Relaxed structures: I4/mcm W5Si3(110) on F-43m AlP(110)

4 cells of W5Si3(110) on 6 of AlP(110), with [001] along [1-1-1]; the film is strained by −1.4% and −3.9% in the plane and +2.2% along its normal. The learned potential PET-MAD placed the film on the substrate, for up to three pairs of terminations. DFT then relaxed up to 6 Å on each side of the interface, with the rest of the substrate held and the rest of the film rigid, and the same atoms of each slab alone.

The interface (60 Al, 60 P, 48 Si and 80 W atoms), relaxed in r2SCAN+rVV10:
248
Lattice="7.7267 5.4636 0 -7.7267 10.9272 0 0 0 46.08" pbc="T T F"
P -0.005 1.223 6.967
P -3.868 6.686 6.967
P -0.005 6.686 6.967
P 3.858 6.686 6.967
P -3.868 12.15 6.967
P -0.005 12.15 6.967
Al 1.927 2.326 7.575
Al -1.936 7.79 7.575
Al 1.927 7.79 7.575
Al 5.791 7.79 7.575
Al -1.936 13.253 7.575
Al 1.927 13.253 7.575
Al -0.001 0.003 8.989
Al -3.864 5.466 8.989
Al -0.001 5.466 8.989
Al 3.862 5.466 8.989
Al -3.864 10.93 8.989
Al -0.001 10.93 8.989
P -1.934 4.099 9.084
P 1.93 4.099 9.084
P 5.793 4.099 9.084
P -5.797 9.562 9.084
P -1.934 9.562 9.084
P 1.93 9.562 9.084
P 0 1.342 10.982
Al 1.933 2.717 11.021
P -3.863 6.806 10.982
P 0 6.806 10.982
P 3.863 6.806 10.982
Al -1.93 8.181 11.021
Al 1.933 8.181 11.021
Al 5.796 8.181 11.021
P -3.863 12.269 10.982
P 0 12.269 10.982
Al -1.93 13.644 11.021
Al 1.933 13.644 11.021
Al 0 0 12.929
P -1.932 4.098 12.929
P 1.932 4.098 12.929
P 5.795 4.098 12.929
Al -3.863 5.464 12.929
Al 0 5.464 12.929
Al 3.863 5.464 12.929
P -5.795 9.561 12.929
P -1.932 9.561 12.929
P 1.932 9.561 12.929
Al -3.863 10.927 12.929
Al 0 10.927 12.929
P 0 1.366 14.861
Al -1.932 2.732 14.861
Al 1.932 2.732 14.861
P -3.863 6.83 14.861
P 0 6.83 14.861
P 3.863 6.83 14.861
Al -5.795 8.195 14.861
Al -1.932 8.195 14.861
Al 1.932 8.195 14.861
P -3.863 12.293 14.861
P 0 12.293 14.861
Al -1.932 13.659 14.861
Al 0 0 16.792
P -1.932 4.098 16.792
P 1.932 4.098 16.792
P 5.795 4.098 16.792
Al -3.863 5.464 16.792
Al 0 5.464 16.792
Al 3.863 5.464 16.792
P -5.795 9.561 16.792
P -1.932 9.561 16.792
P 1.932 9.561 16.792
Al -3.863 10.927 16.792
Al 0 10.927 16.792
P 0 1.366 18.724
Al -1.932 2.732 18.724
Al 1.932 2.732 18.724
P -3.863 6.83 18.724
P 0 6.83 18.724
P 3.863 6.83 18.724
Al -5.795 8.195 18.724
Al -1.932 8.195 18.724
Al 1.932 8.195 18.724
P -3.863 12.293 18.724
P 0 12.293 18.724
Al -1.932 13.659 18.724
P -1.984 4.113 20.616
Al -0.02 5.418 20.61
Al 3.87 5.403 20.648
P -5.797 9.595 20.612
P 1.945 9.584 20.632
Al -3.825 10.92 20.641
P 1.932 4.063 20.671
Al -3.87 5.517 20.695
Al 7.716 5.469 20.66
P -1.916 9.534 20.723
Al -0.011 10.931 20.699
P -1.905 14.994 20.676
Al 1.96 8.052 22.419
Al 5.647 8.103 22.444
P -0.066 1.462 22.522
P -0.039 6.831 22.482
Al 1.843 13.669 22.507
Al 1.956 2.652 22.593
P -3.901 6.969 22.618
P -3.761 12.286 22.559
P 3.836 6.648 22.65
P 0.003 12.234 22.709
Al -1.874 13.703 22.673
Al -1.918 8.248 22.753
P -2.139 4.234 24.132
P -5.852 9.869 24.119
Al 0.05 5.276 24.208
P 1.972 9.416 24.289
Al -3.619 10.768 24.361
P 1.925 3.926 24.546
Al 3.612 11.065 24.501
P 5.932 4.3 24.561
Al 0.036 0.514 24.664
Al 3.705 5.442 24.768
Al 0.262 11.023 24.798
P -1.633 9.445 24.928
Si 0.953 7.033 26.205
Si 2.844 8.456 26.171
Si -6.606 9.662 26.242
Si -2.906 12.572 26.22
Si -0.937 13.858 26.188
Si -2.802 4.233 26.298
Si -4.883 11.328 26.347
Si -0.928 5.759 26.368
Si 1.925 3.656 27.022
W 4.65 4.023 27.221
W -1.163 8.098 27.249
W 2.791 10.831 27.246
W 0.7 1.153 27.267
W 3.124 6.182 27.262
Si 5.808 6.432 27.329
Si -3.865 7.768 27.283
W -2.733 10.218 27.252
W 1.135 12.842 27.278
W -0.684 3.361 27.427
Si -0.001 10.492 27.391
W 0.639 5.557 28.341
W -2.507 5.884 28.347
W 1.374 8.606 28.297
W -5.187 9.663 28.323
W -4.425 12.783 28.312
W -0.604 15.396 28.315
W 4.459 8.312 28.353
W -1.377 12.398 28.358
W -0.954 1.615 29.749
W 0.981 2.992 29.69
Si -1.311 4.163 29.744
W 2.899 4.362 29.688
W 4.834 5.728 29.718
Si 2.548 6.893 29.7
W -4.823 7.088 29.697
Si -0.595 7.29 29.698
W -2.891 8.449 29.702
W -0.963 9.815 29.739
Si 3.221 10.016 29.696
Si -3.258 10.995 29.701
W 0.963 11.19 29.722
Si -6.389 11.398 29.69
Si 0.643 13.722 29.691
Si -2.55 14.137 29.687
W 0.572 5.611 31.121
W -2.497 5.845 31.102
W 4.429 8.343 31.098
W 1.37 8.574 31.11
W -5.227 9.713 31.105
W -1.37 12.438 31.093
W -4.424 12.677 31.116
W -0.555 15.392 31.092
Si 1.935 3.672 32.046
Si 5.798 6.404 32.046
Si -3.86 7.77 32.046
Si 0.003 10.502 32.046
W 0.775 1.215 32.15
W 4.638 3.947 32.15
W -1.157 8.045 32.15
W 2.707 10.776 32.15
W -0.764 3.4 32.151
W 3.099 6.131 32.151
W -2.696 10.229 32.151
W 1.168 12.961 32.151
Si -2.893 4.356 33.179
Si -0.962 5.722 33.181
Si 0.97 7.088 33.179
Si 2.901 8.453 33.181
Si -6.757 9.819 33.181
Si -4.825 11.186 33.179
Si -2.893 12.551 33.181
Si -0.961 13.918 33.179
W 2.71 2.583 34.202
W 1.166 4.764 34.202
W 6.573 5.315 34.202
W -3.085 6.681 34.202
W 5.029 7.496 34.202
W -4.629 8.862 34.202
W 0.778 9.413 34.202
W -0.766 11.594 34.202
Si 0.005 2.305 34.299
Si 3.869 5.037 34.299
Si -1.926 9.135 34.299
Si 1.937 11.867 34.299
W -1.355 4.232 35.258
W 2.508 6.964 35.258
W -0.564 7.21 35.258
W 3.3 9.941 35.258
W -3.287 11.061 35.258
W -6.359 11.307 35.258
W 0.576 13.793 35.258
W -2.495 14.039 35.258
W -0.954 1.629 36.628
W 0.963 2.984 36.633
W 2.909 4.361 36.628
Si 0.614 5.539 36.608
W 4.826 5.716 36.633
Si -2.539 5.899 36.608
W -4.832 7.082 36.633
Si 4.478 8.271 36.608
W -2.886 8.458 36.628
Si 1.325 8.631 36.608
Si -5.181 9.637 36.608
W -0.969 9.814 36.633
W 0.977 11.19 36.628
Si -1.317 12.369 36.608
Si -4.47 12.729 36.608
Si -0.607 15.461 36.608
W -1.325 4.189 38.011
W 2.538 6.92 38.011
W -0.595 7.257 38.01
W 3.268 9.988 38.01
W -3.257 11.018 38.011
W -6.39 11.354 38.01
W 0.606 13.75 38.011
W -2.527 14.086 38.01
W 2.676 2.63 38.882
W 1.194 4.72 38.881
W 6.539 5.362 38.882
W -3.119 6.728 38.882
W 5.058 7.452 38.881
W -4.601 8.818 38.881
W 0.744 9.46 38.882
W -0.738 11.549 38.881
Si 0.002 2.304 39.14
Si 3.866 5.036 39.14
Si -1.929 9.133 39.14
Si 1.934 11.865 39.14

The strained slab of I4/mcm W5Si3(110) alone (48 Si and 80 W atoms), relaxed in r2SCAN+rVV10:
128
Lattice="7.7267 5.4636 0 -7.7267 10.9272 0 0 0 26.88" pbc="T T F"
Si -2.891 4.329 7.005
Si -0.959 5.694 7.005
Si 0.973 7.061 7.005
Si 2.905 8.426 7.005
Si -6.754 9.793 7.005
Si -4.823 11.158 7.005
Si -2.89 12.524 7.005
Si -0.959 13.89 7.005
Si 1.939 3.645 8.004
Si 5.802 6.377 8.003
Si -3.856 7.743 8.004
Si 0.007 10.475 8.004
W 0.774 1.195 8.151
W -0.76 3.365 8.152
W 4.637 3.927 8.151
W 3.103 6.096 8.152
W -1.158 8.024 8.151
W -2.692 10.194 8.152
W 2.706 10.756 8.151
W 1.171 12.926 8.152
W 0.589 5.554 9.103
W -2.507 5.835 9.103
W 4.453 8.286 9.103
W 1.356 8.567 9.103
W -5.206 9.652 9.103
W -1.342 12.383 9.103
W -4.439 12.664 9.103
W -0.575 15.396 9.103
W -0.966 1.592 10.496
W 0.98 2.968 10.495
Si -1.3 4.128 10.496
W 2.897 4.324 10.496
W 4.843 5.699 10.495
Si 2.564 6.86 10.496
W -4.815 7.065 10.495
Si -0.618 7.261 10.496
W -2.897 8.421 10.496
W -0.952 9.797 10.495
Si 3.246 9.993 10.496
Si -3.231 10.957 10.496
W 0.966 11.153 10.496
Si -6.413 11.358 10.496
Si 0.632 13.689 10.496
Si -2.549 14.09 10.496
W 0.571 5.582 11.866
W -2.488 5.807 11.865
W 4.434 8.314 11.866
W 1.376 8.539 11.865
W -5.224 9.68 11.866
W -1.361 12.411 11.866
W -4.419 12.637 11.865
W -0.556 15.369 11.865
Si 1.937 3.645 12.827
Si 5.8 6.377 12.827
Si -3.858 7.742 12.827
Si 0.005 10.474 12.827
W 0.777 1.187 12.93
W -0.762 3.372 12.932
W 4.641 3.919 12.93
W 3.102 6.104 12.932
W -1.154 8.017 12.93
W -2.693 10.201 12.932
W 2.709 10.749 12.93
W 1.17 12.933 12.932
Si -2.89 4.329 13.96
Si -0.959 5.694 13.962
Si 0.973 7.061 13.96
Si 2.904 8.426 13.962
Si -6.755 9.792 13.962
Si -4.822 11.158 13.96
Si -2.891 12.523 13.962
Si -0.959 13.89 13.96
W 2.712 2.555 14.983
W 1.168 4.737 14.983
W 6.575 5.287 14.983
W -3.083 6.653 14.983
W 5.032 7.468 14.983
W -4.627 8.834 14.983
W 0.78 9.385 14.983
W -0.763 11.566 14.983
Si 0.008 2.278 15.08
Si 3.871 5.01 15.08
Si -1.924 9.107 15.08
Si 1.94 11.839 15.08
W -1.353 4.204 16.039
W 2.51 6.936 16.039
W -0.561 7.182 16.039
W 3.302 9.914 16.039
W -3.285 11.034 16.039
W -6.356 11.28 16.039
W 0.579 13.765 16.039
W -2.493 14.012 16.039
W -0.952 1.601 17.409
W 0.965 2.957 17.414
W 2.912 4.333 17.409
Si 0.617 5.512 17.389
W 4.829 5.688 17.414
Si -2.536 5.872 17.389
W -4.83 7.054 17.414
Si 4.48 8.243 17.389
W -2.884 8.431 17.409
Si 1.327 8.604 17.389
Si -5.178 9.609 17.389
W -0.966 9.786 17.414
W 0.98 11.162 17.409
Si -1.315 12.341 17.389
Si -4.468 12.701 17.389
Si -0.605 15.433 17.389
W -1.323 4.161 18.792
W 2.541 6.893 18.792
W -0.593 7.229 18.791
W 3.271 9.961 18.791
W -3.255 10.99 18.792
W -6.388 11.327 18.791
W 0.609 13.722 18.792
W -2.524 14.059 18.791
W 2.678 2.602 19.662
W 1.197 4.692 19.662
W 6.542 5.334 19.662
W -3.117 6.7 19.662
W 5.06 7.424 19.662
W -4.598 8.79 19.662
W 0.747 9.432 19.662
W -0.735 11.522 19.662
Si 0.005 2.276 19.921
Si 3.868 5.008 19.921
Si -1.927 9.106 19.921
Si 1.936 11.838 19.921
